Relaxed surfaces of CsNaSe2 (P63/mmc)

Miller indices refer to the conventional cell with roughly a = 4.9 Å, c = 13.4 Å. A slab's termination, or an adsorbate's site, needn't be the most stable one. Unless it was free, the lattice is the bulk crystal's, which may come from another functional.

A (0001) slab (8 Cs, 8 Na and 16 Se atoms), relaxed in r2SCAN+rVV10 with the first 18 atoms held:
32
Lattice="4.8506 0 0 0 8.4015 0 0 0 43.9546" pbc="T T F"
Cs 0 0 15.084
Cs 2.425 4.201 15.084
Se 2.425 1.4 17.33
Se 0 5.601 17.33
Na 0 2.801 18.53
Na 2.425 7.001 18.53
Se 2.425 1.4 19.731
Se 0 5.601 19.731
Cs 0 0 21.977
Cs 2.425 4.201 21.977
Se 0 2.801 24.224
Se 2.425 7.001 24.224
Na 2.425 1.4 25.424
Na 0 5.601 25.424
Se 0 2.801 26.625
Se 2.425 7.001 26.625
Cs 0 0 28.871
Cs 2.425 4.201 28.871
Cs 0 7.805 9.412
Se 0 2.631 10.56
Se 2.425 5.735 10.69
Na 2.425 1.78 11.716
Na 0 5.326 11.961
Se 2.425 7.311 12.526
Se 0 2.728 12.969
Se 2.425 1.472 30.986
Se 0 5.292 31.428
Na 2.425 7.277 31.993
Na 0 2.421 32.238
Se 0 6.867 33.264
Se 2.425 1.57 33.395
Cs 2.425 4.798 34.542
